Relaxed point defects in Cu2ZnSnS4 (I-42m)

Each is one defect in a periodic cell, named by the atoms that it adds and removes. Nearby atoms may have rearranged, and its site needn't be the most stable one. Unless it was free, the lattice is the bulk crystal's, which may come from another functional.

One interstitial Co atom (CoCu12S24Sn6Zn6, charge +3, atomic moments summing to 3.7 μB), loosely relaxed in r2SCAN:
49
Lattice="2.702 -8.1061 -5.4275 2.702 8.1061 -5.4275 8.1061 -2.702 5.4275" pbc="T T T"
Cu 5.401 -2.656 -8.13
Cu 8.077 0.032 -8.135
S 4.018 -4.016 -6.891
S 6.771 -1.347 -6.857
S 4.037 1.42 -6.863
Zn 2.725 -8.023 -5.425
Sn 5.407 -5.366 -5.426
Zn 2.74 -2.742 -5.421
Zn 8.072 -2.632 -5.418
Sn 5.388 0.009 -5.4
Sn 10.798 0.013 -5.419
Zn 2.835 2.705 -5.394
Zn 8.054 2.655 -5.42
Sn 5.384 5.424 -5.417
S 4.025 -6.752 -3.971
S 6.829 -3.999 -3.983
S 3.981 -1.387 -3.972
S 9.419 -1.381 -3.969
S 12.25 -3.913 -3.931
S 6.771 1.387 -3.943
S 4.004 4.049 -3.947
Cu 5.353 -2.751 -2.771
Cu 2.726 -5.372 -2.715
Cu 8.073 -5.4 -2.691
Cu 10.817 -2.654 -2.688
Cu 2.688 -0.061 -2.658
Cu 8.105 -0.001 -2.731
Cu 5.394 2.721 -2.716
S 9.56 -4.161 -1.491
S 4.042 1.336 -1.483
S 6.648 4.177 -1.485
S 9.47 -9.484 -1.442
S 6.707 -6.709 -1.43
S 4.097 -4.069 -1.409
S 6.743 -1.38 -1.364
S 1.251 -1.315 -1.418
S 9.434 1.354 -1.335
Sn 8.091 -2.973 0.003
Zn 5.241 0.017 -0.039
Co 8.09 -0.02 0.015
Sn 8.093 2.978 0.016
S 6.745 1.344 1.349
S 9.435 -1.371 1.372
S 9.497 -6.718 1.464
S 6.632 -4.166 1.514
S 4.057 -1.272 1.461
Cu 8.12 -5.416 2.693
Cu 5.376 -2.661 2.682
Cu 8.09 0.001 2.741

One interstitial Co atom (CoCu12S24Sn6Zn6, charge +1, atomic moments summing to 2 μB), loosely relaxed in r2SCAN:
49
Lattice="2.702 -8.1061 -5.4275 2.702 8.1061 -5.4275 8.1061 -2.702 5.4275" pbc="T T T"
Cu 5.374 -2.674 -8.111
Cu 8.096 -0.013 -8.111
Cu 5.399 2.672 -8.107
S 4.003 -3.984 -6.826
S 6.796 -1.396 -6.831
S 4.003 1.378 -6.832
Sn 5.443 -5.403 -5.369
Zn 8.11 -2.718 -5.404
Sn 5.405 0.002 -5.4
Sn 10.806 0.003 -5.397
Zn 8.101 2.713 -5.42
Sn 5.399 5.404 -5.421
Zn 2.713 -2.69 -5.314
S 4.021 -6.795 -3.955
S 12.29 -3.931 -3.995
S 9.443 -1.433 -3.976
S 6.802 1.395 -3.975
S 3.982 4.031 -3.986
S 6.837 -4.019 -3.933
S 4.036 -1.387 -3.935
Co 10.819 -5.415 -3.13
Cu 8.109 -0.038 -2.762
Cu 5.376 2.71 -2.757
Cu 8.154 -5.46 -2.667
Cu 10.84 -2.768 -2.683
Cu 5.414 -2.736 -2.688
Cu 2.7 0.01 -2.707
S 1.316 -1.323 -1.456
S 6.729 -1.323 -1.456
S 4.079 1.343 -1.457
S 9.502 1.274 -1.497
S 6.682 4.124 -1.506
S 9.475 -9.485 -1.435
S 6.708 -6.729 -1.41
S 4.076 -4.099 -1.427
S 9.51 -4.119 -1.394
Sn 8.119 2.729 -0.191
Zn 5.318 -0.075 -0.11
Zn 0.105 0.1 -0.088
Sn 8.095 -2.663 0.046
Zn 10.793 0.005 0.016
S 6.712 -4.097 1.45
S 4.083 -1.293 1.442
S 6.646 1.235 1.426
S 9.507 -6.731 1.479
S 9.498 -1.279 1.483
Cu 8.107 -5.409 2.706
Cu 5.409 -2.68 2.682
Cu 8.084 0.055 2.747

One interstitial Co atom (CoCu12S24Sn6Zn6, charge -1, atomic moments summing to 1.8 μB), loosely relaxed in r2SCAN:
49
Lattice="2.702 -8.1061 -5.4275 2.702 8.1061 -5.4275 8.1061 -2.702 5.4275" pbc="T T T"
Cu 5.385 -2.705 -8.217
Cu 8.119 -0.054 -8.098
Cu 5.425 2.641 -8.107
S 3.908 -3.866 -6.941
S 4.001 1.343 -6.853
S 6.802 -1.446 -6.84
Sn 5.421 -5.343 -5.451
Zn 8.13 -2.772 -5.407
Sn 5.412 -0.032 -5.431
Sn 10.841 -0.012 -5.402
Sn 5.403 5.394 -5.437
Zn 2.744 -2.697 -5.302
S 12.338 -3.933 -4.059
S 9.45 -1.438 -3.996
S 6.808 1.376 -4.011
S 4.003 3.993 -4.023
S 4.072 -6.815 -3.93
S 6.886 -4.021 -3.906
S 4.056 -1.395 -3.93
Co 10.718 -5.538 -3.213
Cu 10.851 -2.794 -2.791
Cu 8.122 -0.037 -2.77
Cu 5.41 2.7 -2.765
Cu 8.116 -5.484 -2.656
Cu 5.456 -2.737 -2.683
Cu 2.738 0.043 -2.711
S 9.67 -4.253 -1.515
S 1.352 -1.314 -1.476
S 6.712 -1.272 -1.461
S 4.148 1.321 -1.459
S 9.538 1.282 -1.538
S 6.712 4.134 -1.54
S 9.513 -9.522 -1.402
S 6.698 -6.753 -1.375
S 4.1 -4.104 -1.433
Sn 8.102 2.689 -0.17
Sn 8.177 -2.719 -0.059
Zn 5.358 -0.047 -0.091
Zn 5.421 -5.382 0.033
Zn 10.771 -0.016 -0.014
Zn 0.147 0.074 -0.03
S 4.081 -1.315 1.419
S 9.538 -6.747 1.486
S 6.708 -4.088 1.458
S 9.527 -1.266 1.489
S 6.536 1.089 1.554
Cu 8.134 -5.385 2.669
Cu 5.433 -2.655 2.664
Cu 8.108 -0.014 2.753

One interstitial Co atom (CoCu12S24Sn6Zn6, charge -3), loosely relaxed in r2SCAN:
49
Lattice="2.702 -8.1061 -5.4275 2.702 8.1061 -5.4275 8.1061 -2.702 5.4275" pbc="T T T"
Cu 5.465 -2.713 -8.217
Cu 8.132 -0.078 -8.065
Cu 5.457 2.634 -8.117
S 3.814 -3.802 -7.124
S 6.814 -1.469 -6.802
S 4.006 1.364 -6.848
Sn 5.327 -5.248 -5.475
Zn 2.822 -8.098 -5.378
Zn 8.146 -2.802 -5.383
Zn 2.769 -2.692 -5.395
Sn 5.397 -0.046 -5.427
Zn 8.095 2.734 -5.326
S 12.309 -3.988 -4.042
S 9.455 -1.42 -3.999
S 6.772 1.362 -3.989
S 4.026 3.992 -4.044
S 4.082 -6.87 -3.901
S 6.884 -3.969 -3.871
S 4.031 -1.4 -3.939
S 9.125 -7.1 -3.628
Co 10.711 -5.551 -3.3
Cu 10.857 -2.74 -2.81
Cu 5.459 -2.68 -2.651
Cu 8.112 -0.05 -2.75
Cu 2.763 0.071 -2.679
Cu 5.385 2.694 -2.73
Cu 7.98 -5.438 -2.622
S 9.747 -4.363 -1.694
S 9.628 1.255 -1.623
S 6.679 4.191 -1.585
S 1.353 -1.297 -1.486
S 9.533 -9.579 -1.36
S 4.119 -4.101 -1.43
S 6.695 -1.221 -1.401
S 4.156 1.332 -1.394
S 6.636 -6.748 -1.314
Sn 8.04 2.597 -0.274
Sn 8.262 -2.778 -0.133
Sn 8.154 -8.116 0.019
Sn 2.714 -2.693 -0.014
Zn 10.755 0.001 -0.015
Zn 5.439 0.067 -0.01
S 9.595 -6.745 1.448
S 4.085 -1.291 1.413
S 6.688 -4.072 1.474
S 9.569 -1.251 1.496
Cu 8.182 -5.361 2.6
Cu 5.44 -2.621 2.658
Cu 8.135 -0.117 2.741

One interstitial Co atom (CoCu12S24Sn6Zn6, charge -2, atomic moments summing to 1.1 μB), loosely relaxed in r2SCAN:
49
Lattice="2.702 -8.1061 -5.4275 2.702 8.1061 -5.4275 8.1061 -2.702 5.4275" pbc="T T T"
Cu 5.402 -2.706 -8.213
Cu 8.13 -0.063 -8.082
Cu 5.441 2.629 -8.101
S 3.854 -3.835 -6.994
S 4.003 1.337 -6.852
S 6.802 -1.455 -6.834
Sn 5.399 -5.324 -5.474
Zn 8.127 -2.791 -5.407
Sn 5.408 -0.044 -5.429
Zn 8.103 2.729 -5.363
Zn 2.75 -2.7 -5.308
S 12.325 -3.955 -4.067
S 9.449 -1.447 -4.006
S 6.789 1.372 -4.003
S 4.008 4.003 -4.034
S 4.076 -6.842 -3.913
S 6.877 -3.994 -3.888
S 4.038 -1.393 -3.926
Co 10.766 -5.512 -3.287
Cu 10.85 -2.793 -2.791
Cu 8.122 -0.046 -2.775
Cu 5.395 2.707 -2.754
Cu 5.453 -2.708 -2.66
Cu 2.752 0.066 -2.684
Cu 8.035 -5.444 -2.636
S 9.713 -4.33 -1.574
S 9.612 1.25 -1.603
S 6.694 4.177 -1.577
S 1.357 -1.306 -1.479
S 9.521 -9.544 -1.381
S 4.101 -4.099 -1.429
S 6.684 -1.219 -1.444
S 4.182 1.314 -1.427
S 6.667 -6.754 -1.338
Sn 8.049 2.601 -0.261
Sn 8.205 -2.714 -0.103
Sn 8.143 -8.122 0.023
Sn 2.705 -2.699 -0.01
Zn 0.139 0.049 0
Zn 5.4 0.001 -0.026
Zn 10.776 -0.012 -0.016
S 4.074 -1.312 1.422
S 9.563 -6.761 1.482
S 6.701 -4.083 1.46
S 9.554 -1.242 1.505
S 6.469 1.056 1.697
Cu 8.167 -5.366 2.626
Cu 5.446 -2.634 2.651
Cu 8.119 -0.042 2.747

One interstitial Co atom (CoCu12S24Sn6Zn6, atomic moments summing to 1.1 μB), loosely relaxed in r2SCAN:
49
Lattice="2.702 -8.1061 -5.4275 2.702 8.1061 -5.4275 8.1061 -2.702 5.4275" pbc="T T T"
Cu 5.375 -2.711 -8.189
Cu 8.113 -0.04 -8.122
Cu 5.412 2.654 -8.122
S 4.002 -3.964 -6.875
S 6.804 -1.427 -6.857
S 4.007 1.353 -6.861
Sn 5.449 -5.376 -5.402
Zn 8.145 -2.736 -5.436
Sn 5.419 -0.019 -5.435
Sn 5.399 5.388 -5.436
Zn 2.738 -2.704 -5.343
S 4.067 -6.791 -3.961
S 12.333 -3.927 -4.013
S 4.058 -1.401 -3.95
S 9.452 -1.433 -3.997
S 6.814 1.373 -4.003
S 4.002 3.99 -4.012
S 6.871 -4.015 -3.946
Co 10.751 -5.505 -3.173
Cu 10.836 -2.795 -2.757
Cu 8.123 -0.041 -2.768
Cu 5.413 2.691 -2.765
Cu 8.139 -5.465 -2.67
Cu 5.441 -2.742 -2.695
Cu 2.727 0.011 -2.728
S 1.34 -1.322 -1.472
S 6.748 -1.328 -1.454
S 4.103 1.333 -1.466
S 9.515 1.283 -1.518
S 6.719 4.103 -1.522
S 9.51 -9.52 -1.425
S 6.709 -6.747 -1.406
S 9.569 -4.154 -1.446
S 4.094 -4.11 -1.441
Zn 5.346 -0.068 -0.1
Sn 8.12 2.697 -0.133
Sn 8.133 -8.119 0.013
Zn 5.418 -5.396 0.007
Sn 8.15 -2.704 0.008
Zn 10.791 -0.01 -0.024
Zn 0.13 0.069 -0.044
S 6.727 -4.094 1.438
S 4.088 -1.322 1.42
S 9.527 -6.737 1.464
S 9.516 -1.288 1.466
S 6.586 1.143 1.496
Cu 8.126 -5.402 2.687
Cu 5.43 -2.684 2.673
Cu 8.111 0.01 2.753

One interstitial Co atom (CoCu12S24Sn6Zn6, charge +2, atomic moments summing to 2.8 μB), loosely relaxed in r2SCAN:
49
Lattice="2.702 -8.1061 -5.4275 2.702 8.1061 -5.4275 8.1061 -2.702 5.4275" pbc="T T T"
Cu 5.4 -2.654 -8.12
Cu 8.088 0.026 -8.126
S 4.019 -4.004 -6.886
S 6.77 -1.341 -6.863
S 4.032 1.417 -6.869
Zn 2.727 -8.028 -5.419
Sn 5.393 -5.373 -5.415
Zn 2.724 -2.737 -5.412
Zn 8.069 -2.623 -5.428
Sn 5.388 0.015 -5.41
Zn 2.844 2.705 -5.389
Zn 8.057 2.666 -5.431
S 4.023 -6.759 -3.97
S 6.83 -4.005 -3.996
S 3.991 -1.38 -3.981
S 9.418 -1.373 -3.979
S 12.251 -3.913 -3.924
S 6.774 1.394 -3.95
S 4.008 4.057 -3.945
Cu 5.356 -2.755 -2.783
Cu 2.725 -5.377 -2.702
Cu 8.074 -5.4 -2.688
Cu 10.808 -2.657 -2.691
Cu 2.687 -0.066 -2.656
Cu 8.095 -0.003 -2.727
Cu 5.39 2.721 -2.714
Cu 10.812 2.682 -2.722
S 9.563 -4.149 -1.497
S 4.037 1.347 -1.488
S 6.642 4.174 -1.483
S 9.475 -9.475 -1.436
S 6.707 -6.713 -1.434
S 4.096 -4.068 -1.423
S 6.74 -1.375 -1.37
S 1.253 -1.327 -1.416
S 9.426 1.336 -1.332
Sn 8.101 -8.077 0.01
Sn 8.093 -3.004 0.005
Sn 2.696 -2.684 0.003
Zn 5.23 0.012 -0.042
Co 8.083 -0.043 0.02
Sn 8.099 3.002 0.01
S 6.743 1.342 1.34
S 9.445 -1.367 1.378
S 9.502 -6.713 1.462
S 6.624 -4.164 1.515
S 4.07 -1.279 1.462
Cu 5.386 -2.667 2.714
Cu 8.097 0.009 2.739

One interstitial Co atom (CoCu12S24Sn6Zn6, charge +4, atomic moments summing to 4.6 μB), loosely relaxed in r2SCAN:
49
Lattice="2.702 -8.1061 -5.4275 2.702 8.1061 -5.4275 8.1061 -2.702 5.4275" pbc="T T T"
Cu 5.404 -2.652 -8.128
S 4.018 -4.017 -6.897
S 6.774 -1.347 -6.862
S 4.048 1.414 -6.865
Zn 2.718 -8.024 -5.431
Sn 5.392 -5.369 -5.432
Zn 2.742 -2.743 -5.426
Zn 8.074 -2.624 -5.422
Sn 5.404 0.009 -5.4
Sn 10.803 0.012 -5.418
Zn 2.842 2.705 -5.404
Zn 8.054 2.652 -5.422
Sn 5.377 5.424 -5.412
S 4.021 -6.763 -3.969
S 6.823 -3.999 -3.993
S 3.994 -1.391 -3.973
S 9.414 -1.376 -3.961
S 12.255 -3.916 -3.927
S 6.774 1.388 -3.935
S 3.994 4.045 -3.949
Cu 5.366 -2.749 -2.751
Cu 5.38 -8.075 -2.705
Cu 2.729 -5.372 -2.713
Cu 8.079 -5.394 -2.704
Cu 10.823 -2.648 -2.689
Cu 2.694 -0.067 -2.669
Cu 8.094 -0.009 -2.689
Cu 5.389 2.725 -2.717
S 9.562 -4.145 -1.489
S 4.037 1.342 -1.483
S 6.641 4.172 -1.484
S 9.473 -9.476 -1.449
S 6.713 -6.707 -1.435
S 4.089 -4.067 -1.408
S 6.74 -1.374 -1.366
S 1.253 -1.316 -1.42
S 9.424 1.338 -1.343
Sn 8.089 -2.994 0.014
Zn 5.229 0.02 -0.034
Co 8.08 -0.028 0.012
Sn 8.093 2.996 0.011
S 9.439 -1.359 1.377
S 6.745 1.338 1.356
S 9.502 -6.708 1.466
S 6.624 -4.165 1.516
S 4.058 -1.277 1.461
Cu 8.114 -5.419 2.708
Cu 5.373 -2.664 2.693
Cu 8.098 0.003 2.698
